Relaxed structures from a DFT study of an O vacancy holding one H in amorphous In-Ga-Zn oxide (In:Ga:Zn = 1:3:6)

They can include metastable forms and reference structures, such as a clean host or a free molecule. Learned potentials proposed many of the starting structures, and made any amorphous part.

A periodic cell (Ga21HIn7O83Zn42, charge +1), relaxed in r2SCAN:
154
Lattice="12.5287 0 0 0 12.5287 0 0 0 12.5287" pbc="T T T"
O 10.449 5.944 0.017
Zn 11.638 1.874 0.164
O 1.499 5.012 0.158
O 4.659 6.919 0.182
In 8.433 8.855 0.497
O 4.597 11.883 0.619
Ga 9.343 12.157 0.6
O 7.473 5.16 0.788
O 6.576 1.834 0.881
O 10.432 3.148 0.947
O 3.213 9.141 0.914
O 6.579 9.663 0.999
Ga 3.124 10.952 1.054
Zn 4.025 5.197 1.162
Ga 6.509 3.612 1.321
Zn 5.02 8.45 1.341
O 9.645 10.427 1.256
O 0.099 9.914 1.456
O 0.189 1.063 1.614
Zn 1.895 2.137 1.635
Zn 5.015 0.874 1.743
Zn 1.336 8.304 1.676
O 0.034 6.644 1.825
Zn 0.712 11.768 1.826
Ga 1.171 5.204 1.995
Zn 10.655 6.715 1.973
O 8.811 7.564 2.045
O 9.357 0.596 2.141
O 2.808 5.955 2.356
Ga 11.094 10.12 2.445
O 5.184 4.127 2.507
O 3.459 1.553 2.633
Zn 7.948 5.893 2.572
Zn 6.938 10.796 2.599
O 8.03 3.123 2.741
Ga 9.962 3.432 2.677
O 0.997 3.548 2.682
O 6.413 0.018 2.859
Zn 11.191 0.877 2.899
Ga 7.788 1.218 2.878
O 2.479 11.355 2.922
O 9.866 5.234 3.048
O 4.945 7.963 3.172
O 10.941 8.615 3.435
O 11.615 11.605 3.433
O 1.926 8.184 3.625
Ga 3.428 7.065 3.681
Zn 9.021 8.54 3.844
Ga 2.857 0.433 3.913
O 10.94 2.473 3.941
O 7.562 9.729 3.974
Ga 5.331 4.706 4.191
O 7.05 5.447 4.224
Zn 0.073 8.131 4.458
Zn 5.795 9.087 4.464
Zn 2.567 9.847 4.466
O 1.199 0.924 4.633
O 7.972 1.454 4.725
In 0.666 2.98 4.662
Zn 7.704 3.454 4.789
Zn 10.115 5.703 4.938
O 4.25 5.939 4.899
Zn 0.151 11.809 5.041
O 4.012 0.481 5.348
O 11.852 6.552 5.256
O 4.282 10.054 5.253
O 9.058 7.348 5.382
O 0.76 9.883 5.366
O 5.721 3.375 5.543
O 1.705 4.671 5.453
Zn 7.198 6.751 5.672
O 9.179 4.149 5.801
Zn 10.354 2.548 5.912
Ga 8.043 0.312 6.141
Ga 5.076 1.727 6.14
O 6.396 8.437 6.246
O 11.956 3.592 6.262
Ga 0.191 5.322 6.318
Zn 3.032 5.728 6.418
Zn 4.734 11.526 6.423
O 8.701 11.159 6.457
Zn 7.904 9.503 6.723
O 3.035 7.604 6.768
O 6.318 0.472 6.867
O 9.578 1.08 6.938
Zn 10.215 7.751 6.889
Zn 4.568 8.647 7.004
O 12.33 11.812 7.015
Ga 0.309 9.947 7.181
Zn 5.764 4.38 7.415
O 7.14 5.783 7.353
Zn 10.356 11.685 7.412
O 11.16 9.301 7.546
O 10.612 6.012 7.703
In 9.003 4.687 7.822
O 0.825 6.166 7.848
O 4.416 2.002 7.856
O 3.887 4.682 7.86
O 4.368 10.577 8.05
O 1.306 2.468 8.237
O 8.693 8.453 8.234
Zn 0.733 0.532 8.253
Ga 3.024 3.063 8.441
O 7.102 3.342 8.472
Zn 2.126 7.639 8.463
O 1.466 9.487 8.471
Zn 6.138 1.527 8.806
Zn 9.393 1.576 8.851
O 10.134 3.321 8.912
O 5.39 8.135 8.941
Ga 11.933 6.103 8.984
In 7.176 7.185 8.966
Zn 2.655 10.817 9.123
O 11.417 0.834 9.181
O 9.68 11.242 9.341
In 12.097 2.927 9.398
In 10.329 9.184 9.571
Ga 5.034 9.776 9.608
O 1.954 12.465 9.592
O 7.824 0.921 9.727
Zn 3.991 5.568 9.69
O 8.505 5.65 9.806
Zn 7.923 11.538 10.011
Ga 7.286 4.209 10.088
O 2.803 6.933 10.11
O 3.229 3.641 10.233
O 5.932 5.507 10.163
O 11.367 7.383 10.193
O 12.428 4.855 10.27
Ga 11.075 12.04 10.409
H 3.66 9.904 10.508
O 6.394 10.573 10.471
O 5.542 1.678 10.736
O 11.781 10.384 10.659
Zn 9.645 6.671 10.973
O 8.82 8.443 11.084
O 0.341 2.144 11.227
Zn 1.776 0.609 11.367
O 8.014 3.219 11.436
Zn 1.6 3.611 11.439
Ga 4.262 2.698 11.515
Ga 7.215 1.493 11.581
Zn 3.028 7.74 11.813
In 12.508 6.319 11.939
O 10.624 0.281 12.011
Zn 0.52 9.919 11.973
Zn 6.061 5.836 12.06
O 7.786 12.251 12.134
O 1.106 8.061 12.183
Zn 6.068 11.141 12.265
O 2.789 2.011 12.385
O 5.056 4.048 12.49
Zn 9.271 4.332 12.511
O 1.694 11.516 12.518

A periodic cell (Ga21HIn7O83Zn42, charge +1), relaxed in HSE06:
154
Lattice="12.5287 0 0 0 12.5287 0 0 0 12.5287" pbc="T T T"
Zn 11.638 1.869 0.165
O 1.437 4.994 0.151
O 4.668 6.918 0.185
In 8.461 8.869 0.521
O 4.601 11.859 0.625
Ga 9.338 12.17 0.607
O 7.47 5.146 0.79
O 6.552 1.846 0.853
O 3.209 9.139 0.901
O 10.424 3.141 0.951
O 6.602 9.654 0.995
Ga 3.122 10.944 1.052
Zn 4.042 5.214 1.175
Ga 6.498 3.607 1.316
Zn 5.02 8.456 1.332
O 9.636 10.448 1.287
O 0.084 9.918 1.456
O 0.202 1.068 1.607
Zn 1.909 2.14 1.642
Zn 5.031 0.854 1.735
Zn 1.306 8.294 1.674
O 0.014 6.636 1.831
Zn 0.72 11.768 1.833
Zn 10.639 6.651 1.929
Ga 1.153 5.203 1.983
O 8.835 7.556 2.038
O 9.366 0.605 2.146
O 2.783 5.97 2.325
O 5.186 4.138 2.504
Ga 11.097 10.141 2.462
O 3.473 1.539 2.627
Zn 7.95 5.884 2.568
Zn 6.97 10.785 2.6
O 8.018 3.105 2.745
Ga 9.946 3.416 2.676
O 1.02 3.557 2.7
O 6.449 0.012 2.834
Zn 11.21 0.886 2.892
Ga 7.809 1.209 2.908
O 2.486 11.356 2.923
O 9.852 5.214 3.051
O 4.923 7.978 3.163
O 11.643 11.623 3.431
O 10.942 8.673 3.484
Ga 3.414 7.067 3.65
O 1.919 8.185 3.622
Ga 2.865 0.434 3.909
O 10.929 2.47 3.934
Zn 9.034 8.53 3.851
O 7.555 9.701 3.972
Ga 5.326 4.707 4.187
O 7.038 5.448 4.22
Zn 0.065 8.132 4.467
Zn 5.786 9.072 4.471
Zn 2.567 9.84 4.469
O 1.217 0.933 4.637
O 7.964 1.453 4.744
In 0.688 2.978 4.664
Zn 7.7 3.459 4.791
Zn 10.139 5.694 4.942
O 4.224 5.933 4.859
Zn 0.164 11.813 5.051
O 11.889 6.512 5.224
O 4.017 0.485 5.342
O 4.281 10.051 5.264
O 9.075 7.336 5.386
O 0.767 9.889 5.384
O 5.709 3.375 5.535
O 1.737 4.623 5.495
Zn 7.222 6.742 5.675
O 9.174 4.144 5.809
Zn 10.355 2.548 5.901
Ga 5.067 1.731 6.14
Ga 8.036 0.322 6.163
O 11.962 3.593 6.227
O 6.401 8.423 6.246
Ga 0.219 5.309 6.309
Zn 3.056 5.727 6.415
Zn 4.721 11.529 6.425
O 8.677 11.166 6.468
Zn 7.889 9.505 6.742
O 3.055 7.591 6.79
O 6.31 0.487 6.872
O 9.576 1.08 6.944
Zn 10.184 7.759 6.921
Zn 4.574 8.651 7.012
O 12.32 11.816 7.021
Ga 0.296 9.956 7.189
Zn 5.765 4.366 7.414
O 7.147 5.769 7.351
Zn 10.342 11.684 7.415
O 11.151 9.307 7.559
O 10.594 6.014 7.694
O 4.4 2.013 7.844
In 9.008 4.683 7.82
O 0.808 6.175 7.836
O 3.893 4.679 7.866
O 4.373 10.584 8.06
Zn 0.721 0.542 8.269
O 1.292 2.482 8.254
O 8.684 8.457 8.255
Ga 3.014 3.071 8.437
O 7.104 3.342 8.471
Zn 2.115 7.643 8.464
O 1.461 9.495 8.463
Zn 6.128 1.531 8.805
Zn 9.396 1.585 8.853
O 10.142 3.329 8.904
In 7.172 7.17 8.939
O 5.42 8.15 8.945
Ga 11.919 6.105 8.963
Zn 2.656 10.821 9.111
O 11.411 0.841 9.2
O 9.682 11.242 9.35
In 12.091 2.932 9.414
In 10.338 9.196 9.584
Ga 5.046 9.781 9.609
O 1.953 12.465 9.591
O 7.822 0.932 9.729
Zn 3.989 5.568 9.689
O 8.498 5.661 9.798
Zn 7.927 11.555 10.022
Ga 7.288 4.217 10.076
O 2.816 6.944 10.109
O 3.227 3.64 10.228
O 12.412 4.864 10.246
O 5.937 5.506 10.159
O 11.364 7.387 10.171
Ga 11.07 12.042 10.415
H 3.676 9.89 10.519
O 6.395 10.586 10.468
O 5.533 1.683 10.728
O 11.782 10.392 10.66
Zn 9.643 6.692 10.956
O 8.873 8.477 11.124
O 0.334 2.149 11.226
Zn 1.783 0.605 11.368
O 8.006 3.223 11.419
Zn 1.61 3.598 11.438
Ga 4.263 2.706 11.509
Ga 7.204 1.502 11.571
Zn 3.022 7.748 11.813
In 12.499 6.31 11.913
O 10.625 0.27 12.019
Zn 0.51 9.915 11.982
Zn 6.055 5.825 12.056
O 7.79 12.267 12.137
O 1.085 8.045 12.184
Zn 6.083 11.133 12.269
O 2.791 2.021 12.377
O 5.046 4.052 12.488
Zn 9.269 4.312 12.5
O 10.45 5.924 12.511
O 1.695 11.514 12.527

A periodic cell (Ga21HIn7O83Zn42, net moment 1 μB), relaxed in r2SCAN:
154
Lattice="12.5287 0 0 0 12.5287 0 0 0 12.5287" pbc="T T T"
O 10.529 5.883 0.044
O 4.861 4.179 0.106
Ga 3.248 10.825 0.142
O 1.571 5.069 0.15
Zn 11.668 1.796 0.254
O 4.551 12.053 0.297
Zn 3.494 5.485 0.62
Ga 9.356 12.148 0.62
O 6.48 1.898 0.823
O 7.273 5.195 0.903
In 8.274 8.99 0.887
O 6.335 9.759 0.895
O 10.555 3.149 1.008
O 9.775 10.437 1.218
Zn 4.859 8.512 1.254
Ga 6.336 3.64 1.39
O 3.17 9.54 1.455
O 0.156 9.987 1.525
Zn 4.92 0.884 1.716
O 0.17 0.953 1.71
Zn 1.827 2.108 1.679
O 0.102 6.655 1.737
Zn 1.323 8.35 1.706
Zn 1.003 11.751 1.883
Ga 1.132 5.171 2.049
Zn 10.725 6.681 2.029
O 8.891 7.412 2.021
O 9.364 0.611 2.142
O 2.859 5.666 2.405
Ga 11.133 10.155 2.518
O 3.273 1.274 2.606
Zn 8.013 5.79 2.615
O 8.119 3.104 2.747
Ga 10.015 3.384 2.724
O 0.883 3.52 2.699
Zn 6.404 10.816 2.747
O 6.345 0.13 2.827
O 5.239 3.495 2.814
Ga 7.787 1.23 2.877
O 5.048 7.571 2.9
Zn 11.182 0.771 3.035
O 9.939 5.187 3.112
O 7.664 9.485 3.293
O 11.038 8.536 3.354
Zn 3.078 9.858 3.479
Ga 3.482 6.891 3.599
O 2.082 8.126 3.584
O 1.973 11.431 3.604
O 11.444 11.537 3.672
Zn 9.149 8.453 3.851
O 10.967 2.433 4.023
Zn 6.081 8.614 4.105
O 4.887 10.268 4.081
Ga 2.748 0.516 4.153
Ga 5.338 4.549 4.222
O 7.058 5.338 4.241
Zn 0.146 8.08 4.537
O 8.014 1.43 4.727
In 0.595 3.005 4.73
Zn 7.734 3.407 4.801
O 4.319 5.869 4.888
O 1.199 1.061 4.987
Zn 10.225 5.644 5.021
O 12.038 6.332 5.003
Zn 0.366 11.541 4.99
O 4.152 0.437 5.364
O 9.177 7.306 5.394
O 0.565 9.626 5.55
O 1.784 4.564 5.6
O 5.744 3.367 5.707
Zn 7.372 6.586 5.691
Zn 4.964 11.27 5.703
O 9.145 4.162 5.902
O 6.501 8.3 5.945
Zn 10.357 2.573 5.979
Ga 8.111 0.367 6.197
Ga 5.124 1.688 6.28
Ga 0.266 5.34 6.337
O 11.919 3.676 6.361
Zn 3.13 5.668 6.405
O 8.62 11.142 6.414
O 3.186 7.556 6.748
Zn 7.479 9.718 6.949
O 6.519 0.732 7.046
O 9.673 1.052 6.978
Zn 9.912 7.942 7.05
Zn 4.872 8.246 6.96
O 12.353 11.751 7.055
Ga 0.205 9.886 7.301
O 5.506 10.368 7.258
Zn 10.345 11.537 7.346
Zn 5.801 4.411 7.455
O 7.106 5.899 7.476
O 11.006 9.38 7.749
O 10.462 6.184 7.755
O 0.671 6.376 7.8
O 3.918 4.69 7.921
In 8.961 4.746 7.926
O 4.387 1.971 7.95
Zn 0.716 0.558 8.179
O 1.311 2.491 8.306
Zn 2.137 7.633 8.339
O 8.459 8.627 8.363
Ga 3.036 3.07 8.482
O 1.477 9.463 8.538
O 7.132 3.491 8.604
Zn 6.22 1.644 8.852
Zn 9.475 1.601 8.863
O 10.137 3.393 8.973
Ga 11.818 6.242 8.996
O 5.326 8.269 8.968
Ga 5.084 10.115 9.061
O 11.467 0.912 9.214
In 7.098 7.237 9.172
Zn 2.562 10.791 9.272
In 12.106 3.013 9.407
O 9.64 11.333 9.352
O 1.947 12.492 9.576
Zn 3.985 5.562 9.736
O 7.904 1.075 9.822
In 10.149 9.262 9.762
O 8.486 5.769 9.963
O 2.666 6.85 10.003
Zn 7.892 11.682 9.976
Ga 7.274 4.323 10.241
O 12.442 4.973 10.23
O 6.234 10.858 10.237
O 3.219 3.678 10.28
O 5.893 5.612 10.319
O 11.29 7.467 10.295
Ga 11.051 12.111 10.398
O 5.609 1.921 10.74
O 11.723 10.438 10.673
Zn 9.557 6.816 11.235
Zn 1.712 0.725 11.315
O 0.302 2.219 11.271
H 3.444 9.786 11.287
Zn 1.587 3.634 11.443
Zn 2.993 8.039 11.403
O 8.732 8.56 11.362
O 8.063 3.315 11.538
Ga 7.249 1.579 11.629
Ga 4.257 2.757 11.596
In 0.022 6.41 11.913
O 10.603 0.322 12.008
Zn 0.339 9.979 12.066
Zn 6.105 11.214 12.135
O 7.801 12.28 12.133
O 1.191 8.179 12.202
Zn 5.944 5.956 12.252
O 2.749 2.061 12.411
O 1.603 11.592 12.426
Zn 9.426 4.273 12.498
O 4.414 7.124 12.479

A periodic cell (Ga21HIn7O83Zn42, net moment 1 μB), relaxed in HSE06:
154
Lattice="12.5287 0 0 0 12.5287 0 0 0 12.5287" pbc="T T T"
O 10.524 5.879 0.026
O 4.831 4.196 0.092
O 1.554 5.071 0.147
Ga 3.247 10.825 0.135
Zn 11.672 1.783 0.258
O 4.554 12.038 0.284
Zn 3.476 5.503 0.617
Ga 9.35 12.159 0.628
O 6.426 1.93 0.781
O 7.234 5.196 0.909
In 8.297 8.99 0.877
O 6.368 9.745 0.908
O 10.556 3.139 1.012
O 9.757 10.451 1.238
Zn 4.869 8.516 1.259
Ga 6.293 3.652 1.375
O 3.174 9.543 1.439
O 0.145 9.989 1.518
Zn 4.929 0.872 1.702
O 0.188 0.956 1.707
Zn 1.847 2.111 1.689
O 0.084 6.644 1.727
Zn 1.306 8.346 1.704
Zn 1.001 11.746 1.886
Ga 1.122 5.172 2.04
Zn 10.707 6.667 2.018
O 8.881 7.419 2.018
O 9.38 0.617 2.148
O 2.835 5.694 2.393
Ga 11.131 10.161 2.515
O 3.286 1.26 2.606
Zn 8.003 5.784 2.603
Ga 10.005 3.377 2.72
O 0.9 3.529 2.707
O 6.384 0.131 2.782
O 8.119 3.086 2.758
O 5.22 3.518 2.809
Zn 6.426 10.815 2.774
Ga 7.816 1.22 2.911
O 5.026 7.599 2.919
Zn 11.204 0.777 3.032
O 9.925 5.178 3.105
O 11.036 8.548 3.348
O 7.664 9.488 3.344
Zn 3.086 9.863 3.462
Ga 3.469 6.897 3.595
O 2.074 8.136 3.576
O 1.978 11.434 3.608
O 11.459 11.54 3.661
Zn 9.156 8.453 3.856
O 10.967 2.436 4.011
Zn 6.071 8.628 4.126
O 4.886 10.284 4.094
Ga 2.75 0.518 4.151
Ga 5.337 4.555 4.221
O 7.05 5.341 4.24
Zn 0.14 8.087 4.536
O 8.015 1.421 4.747
In 0.605 3.014 4.726
Zn 7.73 3.409 4.8
O 4.296 5.859 4.869
O 1.209 1.08 4.972
Zn 10.224 5.64 5.012
O 12.033 6.342 5.02
Zn 0.369 11.53 4.99
O 4.145 0.44 5.369
O 9.184 7.305 5.4
O 1.775 4.563 5.605
O 0.553 9.626 5.562
O 5.74 3.36 5.696
Zn 7.385 6.584 5.693
Zn 4.944 11.271 5.725
O 9.144 4.155 5.905
Zn 10.358 2.565 5.962
O 6.494 8.285 5.96
Ga 8.11 0.367 6.219
Ga 5.117 1.689 6.276
O 11.916 3.679 6.327
Ga 0.262 5.337 6.336
Zn 3.133 5.658 6.402
O 8.61 11.145 6.428
O 3.191 7.544 6.752
O 6.508 0.733 7.042
O 9.668 1.055 6.988
Zn 4.869 8.246 6.984
Zn 7.478 9.707 6.954
Zn 9.92 7.926 7.066
O 12.347 11.756 7.06
Ga 0.198 9.898 7.307
O 5.495 10.361 7.275
Zn 5.809 4.391 7.45
Zn 10.337 11.534 7.355
O 7.124 5.875 7.47
O 10.461 6.169 7.771
O 0.665 6.356 7.807
O 11.007 9.38 7.759
O 4.375 1.976 7.937
O 3.926 4.678 7.913
In 8.975 4.729 7.92
Zn 0.71 0.562 8.194
O 1.298 2.507 8.316
Zn 2.121 7.637 8.327
O 8.466 8.615 8.372
Ga 3.029 3.07 8.478
O 1.481 9.473 8.522
O 7.148 3.487 8.598
Zn 6.217 1.645 8.845
Zn 9.482 1.608 8.87
O 10.153 3.397 8.976
Ga 11.819 6.231 9.002
O 5.361 8.255 8.978
In 7.113 7.211 9.136
Ga 5.127 10.091 9.08
O 11.463 0.912 9.237
Zn 2.55 10.793 9.288
In 12.107 3.007 9.43
O 9.642 11.324 9.368
O 1.956 12.502 9.574
Zn 3.988 5.559 9.716
O 7.903 1.08 9.825
In 10.165 9.263 9.764
O 8.485 5.769 9.957
O 2.69 6.863 9.984
Zn 7.901 11.696 10.004
Ga 7.281 4.322 10.229
O 12.432 4.97 10.239
O 3.214 3.677 10.269
O 5.902 5.601 10.305
O 11.298 7.465 10.289
O 6.248 10.853 10.254
Ga 11.047 12.103 10.406
O 5.604 1.942 10.72
O 11.728 10.438 10.671
Zn 9.564 6.823 11.214
Zn 1.721 0.727 11.317
O 0.303 2.224 11.278
H 3.434 9.806 11.259
Zn 1.596 3.633 11.443
Zn 2.982 8.024 11.409
O 8.782 8.581 11.377
O 8.063 3.321 11.528
Ga 7.234 1.595 11.62
Ga 4.257 2.767 11.585
In 0.01 6.403 11.915
O 10.606 0.305 12.018
Zn 0.346 9.975 12.064
O 7.8 12.307 12.144
Zn 5.925 5.95 12.23
O 1.177 8.164 12.199
Zn 6.123 11.205 12.155
O 2.757 2.069 12.403
O 1.607 11.59 12.426
Zn 9.455 4.248 12.471
O 4.413 7.134 12.485

A periodic cell (Ga21HIn7O83Zn42, charge -1), relaxed in r2SCAN:
154
Lattice="12.5287 0 0 0 12.5287 0 0 0 12.5287" pbc="T T T"
O 5.071 3.94 0.029
Zn 9.203 4.312 0.074
O 10.275 6.003 0.092
Zn 11.655 1.798 0.248
O 4.562 12.103 0.324
In 8.425 8.827 0.556
Ga 9.36 12.087 0.552
O 6.767 1.746 0.908
O 10.536 3.209 0.943
O 7.346 5.099 0.882
O 3.21 9.47 1.036
O 6.652 9.757 1.111
O 9.714 10.377 1.223
Ga 6.387 3.516 1.325
Zn 4.955 8.68 1.324
O 0.187 10.02 1.457
Zn 1.898 2.082 1.638
Zn 1.515 8.518 1.649
O 0.217 0.952 1.684
Zn 4.913 0.701 1.82
O 2.938 6.238 1.832
O 0.018 6.513 1.799
Zn 1.176 11.727 1.785
Ga 1.379 5.263 1.852
O 9.364 0.563 2.07
Zn 10.663 6.744 2.09
O 8.738 7.532 2.104
Ga 11.177 10.161 2.439
O 1.196 3.638 2.622
Zn 7.944 5.811 2.6
Ga 7.756 1.239 2.724
O 3.312 1.286 2.656
Ga 10.043 3.429 2.682
O 8.185 3.117 2.762
O 5.38 3.34 2.821
Zn 7.014 10.762 2.782
O 6.41 12.489 2.808
Zn 11.196 0.764 2.941
O 9.897 5.231 3.115
O 4.987 8.035 3.132
O 10.959 8.549 3.299
Ga 3.492 7.018 3.384
O 1.967 8.116 3.592
O 1.952 11.432 3.631
O 11.353 11.529 3.649
Zn 9.046 8.51 3.845
O 11.033 2.455 3.918
Ga 5.3 4.526 4.129
Ga 2.713 0.518 4.163
O 6.953 5.42 4.214
O 7.556 9.662 4.152
Zn 0.073 8.058 4.377
O 7.921 1.375 4.635
In 0.624 3.144 4.601
O 4.091 5.766 4.601
Zn 5.728 9.032 4.575
Zn 2.522 9.759 4.56
Zn 7.686 3.368 4.729
O 1.16 1.171 4.921
Zn 0.282 11.705 4.917
Zn 10.076 5.645 5.014
O 4.064 0.466 5.427
O 1.616 4.858 5.435
O 11.737 6.673 5.392
O 9.017 7.325 5.388
O 0.691 9.656 5.405
O 4.208 9.945 5.453
O 5.724 3.37 5.654
Zn 7.161 6.712 5.658
O 9.099 4.095 5.827
Zn 10.386 2.561 5.896
Ga 8.092 0.304 6.089
Ga 5.16 1.694 6.215
O 11.883 3.753 6.191
Zn 3.109 5.697 6.309
O 6.373 8.386 6.34
Ga 0.147 5.435 6.395
O 8.723 11.143 6.431
Zn 7.92 9.478 6.648
Zn 4.472 11.517 6.563
O 9.65 1.051 6.866
Zn 10.256 7.74 6.853
O 12.394 11.752 6.945
O 6.449 0.55 6.954
O 3.364 7.347 7.158
Zn 4.596 8.735 7.214
Ga 0.297 9.884 7.181
Zn 10.415 11.599 7.314
Zn 5.748 4.369 7.433
O 7.097 5.788 7.367
O 11.131 9.314 7.581
O 10.517 6.001 7.744
O 3.84 4.568 7.813
O 4.415 1.889 7.915
In 8.931 4.63 7.857
O 0.728 6.245 7.967
Zn 0.741 0.53 8.142
O 1.265 2.496 8.231
O 8.709 8.445 8.207
O 4.359 10.64 8.243
Ga 3.02 2.949 8.445
O 1.539 9.421 8.382
O 7.064 3.396 8.558
Zn 2.099 7.574 8.575
Zn 6.211 1.537 8.833
Zn 9.488 1.503 8.793
O 10.157 3.28 8.833
In 7.206 7.189 8.951
Ga 11.788 6.112 9.056
O 11.477 0.829 9.174
O 5.647 8.482 9.151
Zn 2.598 10.718 9.338
O 9.692 11.282 9.292
In 12.087 2.938 9.439
Ga 5.804 10.386 9.448
O 1.989 12.51 9.482
Zn 3.968 5.419 9.618
In 10.251 9.211 9.579
O 7.928 0.975 9.75
Zn 7.823 11.568 9.725
O 8.463 5.649 9.825
O 3.248 3.579 10.228
Ga 7.201 4.263 10.192
O 5.862 5.559 10.248
O 3.043 6.966 10.234
O 12.265 4.873 10.328
O 11.255 7.411 10.264
Ga 11.079 12.028 10.384
Zn 4.483 8.228 10.713
O 11.764 10.359 10.656
O 5.607 1.682 10.751
H 2.546 9.923 10.82
Zn 9.51 6.71 11.026
O 8.704 8.495 11.097
O 4.933 10.137 11.148
Zn 1.7 0.677 11.244
O 0.312 2.18 11.268
O 8.036 3.24 11.448
Zn 1.637 3.583 11.483
Ga 7.291 1.475 11.582
Ga 4.285 2.641 11.559
Zn 0.601 9.888 11.898
O 10.625 0.282 11.979
In 12.313 6.353 12.04
O 7.826 12.144 12.02
O 1.108 7.996 12.235
Zn 5.75 5.735 12.287
Zn 2.792 6.84 12.307
Ga 3.388 10.784 12.283
O 2.742 2.033 12.365
O 4.79 7.333 12.426
Zn 6.16 11.199 12.366
O 1.689 11.616 12.392
O 1.519 5.16 12.482

A periodic cell (Ga21HIn7O83Zn42, charge -1), relaxed in HSE06:
154
Lattice="12.5287 0 0 0 12.5287 0 0 0 12.5287" pbc="T T T"
O 5.059 3.93 0.039
Zn 9.202 4.301 0.073
O 10.274 5.992 0.07
Zn 11.652 1.795 0.245
O 4.569 12.085 0.332
In 8.443 8.838 0.565
Ga 9.355 12.095 0.554
O 6.78 1.754 0.908
O 7.338 5.085 0.888
O 10.526 3.2 0.951
O 3.214 9.459 1.03
O 6.663 9.746 1.095
O 9.708 10.39 1.236
Ga 6.376 3.51 1.327
Zn 4.958 8.663 1.318
O 0.184 10.025 1.456
Zn 1.91 2.087 1.649
Zn 1.517 8.523 1.645
O 0.223 0.959 1.681
Zn 4.914 0.673 1.834
Ga 1.369 5.263 1.841
O 2.911 6.255 1.827
O 12.526 6.488 1.78
Zn 1.168 11.73 1.786
O 9.364 0.566 2.07
Zn 10.653 6.728 2.081
O 8.741 7.529 2.091
Ga 11.179 10.164 2.439
O 1.206 3.649 2.631
Zn 7.945 5.802 2.599
Ga 7.763 1.244 2.729
O 3.315 1.273 2.662
Ga 10.039 3.427 2.686
O 8.188 3.115 2.775
O 5.382 3.351 2.827
Zn 7.031 10.759 2.759
O 6.429 12.489 2.807
Zn 11.2 0.767 2.937
O 9.893 5.225 3.123
O 4.973 8.035 3.131
O 10.959 8.558 3.295
Ga 3.481 7.021 3.376
O 1.96 8.119 3.593
O 1.95 11.443 3.644
O 11.363 11.532 3.642
Zn 9.045 8.501 3.84
O 11.033 2.456 3.913
Ga 5.298 4.532 4.131
O 7.552 9.655 4.132
Ga 2.709 0.527 4.173
O 6.943 5.426 4.216
Zn 0.065 8.073 4.388
O 7.922 1.375 4.64
In 0.626 3.154 4.598
O 4.074 5.759 4.581
Zn 5.732 9.028 4.57
Zn 2.521 9.762 4.556
Zn 7.68 3.369 4.733
O 1.162 1.194 4.918
Zn 0.282 11.701 4.92
Zn 10.087 5.638 5.022
O 4.049 0.479 5.442
O 11.746 6.674 5.403
O 9.029 7.328 5.391
O 0.693 9.663 5.418
O 4.214 9.95 5.442
O 1.621 4.84 5.455
O 5.716 3.37 5.652
Zn 7.183 6.708 5.667
O 9.09 4.095 5.84
Zn 10.379 2.563 5.882
Ga 8.086 0.31 6.094
Ga 5.151 1.7 6.219
O 11.871 3.772 6.156
Zn 3.119 5.696 6.305
O 6.38 8.384 6.338
Ga 0.157 5.434 6.394
O 8.711 11.15 6.425
Zn 4.493 11.513 6.549
Zn 7.926 9.477 6.664
O 6.438 0.553 6.948
O 9.641 1.056 6.87
Zn 10.269 7.731 6.861
O 12.387 11.756 6.949
O 3.357 7.353 7.149
Zn 4.596 8.734 7.199
Ga 0.291 9.894 7.187
Zn 10.404 11.607 7.313
Zn 5.755 4.357 7.434
O 7.104 5.781 7.373
O 11.134 9.311 7.588
O 3.845 4.571 7.816
O 10.511 5.997 7.754
O 4.413 1.909 7.915
In 8.937 4.628 7.862
O 0.721 6.238 7.969
Zn 0.732 0.538 8.157
O 1.257 2.51 8.248
O 8.715 8.448 8.219
O 4.37 10.626 8.233
Ga 3.014 2.96 8.444
O 1.531 9.426 8.381
O 7.074 3.398 8.558
Zn 2.094 7.577 8.565
Zn 6.207 1.543 8.839
Zn 9.487 1.515 8.795
O 10.165 3.288 8.835
In 7.217 7.189 8.926
Ga 11.787 6.107 9.056
O 11.473 0.835 9.19
O 5.668 8.467 9.16
Zn 2.603 10.723 9.324
O 9.701 11.277 9.29
Ga 5.8 10.37 9.445
In 12.083 2.938 9.456
O 1.992 12.512 9.48
Zn 3.97 5.417 9.622
In 10.266 9.214 9.581
Zn 7.833 11.571 9.729
O 7.926 0.98 9.754
O 8.453 5.664 9.82
O 3.249 3.576 10.226
Ga 7.207 4.268 10.184
O 3.046 6.967 10.227
O 12.256 4.872 10.326
O 5.86 5.541 10.254
O 11.26 7.41 10.255
Ga 11.073 12.026 10.387
Zn 4.496 8.216 10.715
O 11.761 10.364 10.656
O 5.603 1.681 10.757
H 2.543 9.915 10.823
Zn 9.515 6.727 11.015
O 8.746 8.52 11.122
O 4.922 10.135 11.139
Zn 1.707 0.674 11.247
O 0.311 2.183 11.269
O 8.03 3.244 11.438
Zn 1.644 3.579 11.481
Ga 7.286 1.481 11.583
Ga 4.284 2.643 11.556
Zn 0.605 9.885 11.892
O 10.623 0.272 11.982
In 12.307 6.342 12.04
O 7.825 12.153 12.024
O 1.089 7.984 12.238
Zn 5.747 5.72 12.285
Zn 2.778 6.843 12.293
Ga 3.391 10.777 12.291
O 2.744 2.038 12.362
O 4.786 7.317 12.424
Zn 6.162 11.187 12.351
O 1.701 11.612 12.394
O 1.507 5.155 12.477
